Relaxed crystal structures

MoPd4Pt4 (I4/mmm), relaxed in r2SCAN:
{"group": "I4/mmm", "cell": {"a": 8.311, "c": 3.908}, "sites": [["Mo", "2a", 0, 0, 0], ["Pd", "8h", 0.3382, 0.3382, 0], ["Pt", "8i", 0.3277, 0, 0]]}

WPd4Pt4 (I4/mmm), relaxed in r2SCAN:
{"group": "I4/mmm", "cell": {"a": 8.328, "c": 3.916}, "sites": [["W", "2a", 0, 0, 0], ["Pt", "8h", 0.3384, 0.3384, 0], ["Pd", "8i", 0.3292, 0, 0]]}

Pt5Hg4 (I4/mmm), relaxed in r2SCAN:
{"group": "I4/mmm", "cell": {"a": 8.842, "c": 3.998}, "sites": [["Pt", "2a", 0, 0, 0], ["Hg", "8h", 0.334, 0.334, 0], ["Pt", "8i", 0.3401, 0, 0]]}

Pt4Ag4Cd (I4/mmm), relaxed in r2SCAN:
{"group": "I4/mmm", "cell": {"a": 8.538, "c": 4.058}, "sites": [["Cd", "2a", 0, 0, 0], ["Pt", "8h", 0.3328, 0.3328, 0], ["Ag", "8i", 0.3329, 0, 0]]}

Pt4Ag4Cd (I4/mmm), relaxed in PBE:
{"group": "I4/mmm", "cell": {"a": 8.609, "c": 4.097}, "sites": [["Cd", "2a", 0, 0, 0], ["Pt", "8h", 0.3325, 0.3325, 0], ["Ag", "8i", 0.3325, 0, 0]]}

ScPt4Ag4 (I4/mmm), relaxed in PBE:
{"group": "I4/mmm", "cell": {"a": 8.705, "c": 3.997}, "sites": [["Sc", "2a", 0, 0, 0], ["Pt", "8h", 0.3372, 0.3372, 0], ["Ag", "8i", 0.3333, 0, 0]]}

PdPt4Cd4 (I4/mmm), relaxed in r2SCAN:
{"group": "I4/mmm", "cell": {"a": 8.749, "c": 3.949}, "sites": [["Pd", "2a", 0, 0, 0], ["Cd", "8h", 0.334, 0.334, 0], ["Pt", "8i", 0.3379, 0, 0]]}

CaPt4Cd4 (I4/mmm), relaxed in PBE:
{"group": "I4/mmm", "cell": {"a": 8.93, "c": 4.209}, "sites": [["Ca", "2a", 0, 0, 0], ["Pt", "8h", 0.3322, 0.3322, 0], ["Cd", "8i", 0.3265, 0, 0]]}

Pt4Cu4Zn (I4/mmm), relaxed in r2SCAN:
{"group": "I4/mmm", "cell": {"a": 8.105, "c": 3.723}, "sites": [["Zn", "2a", 0, 0, 0], ["Pt", "8h", 0.3335, 0.3335, 0], ["Cu", "8i", 0.3415, 0, 0]]}

Pt4Ag4Hg (I4/mmm), relaxed in r2SCAN:
{"group": "I4/mmm", "cell": {"a": 8.526, "c": 4.101}, "sites": [["Hg", "2a", 0, 0, 0], ["Ag", "8h", 0.3309, 0.3309, 0], ["Pt", "8i", 0.341, 0, 0]]}
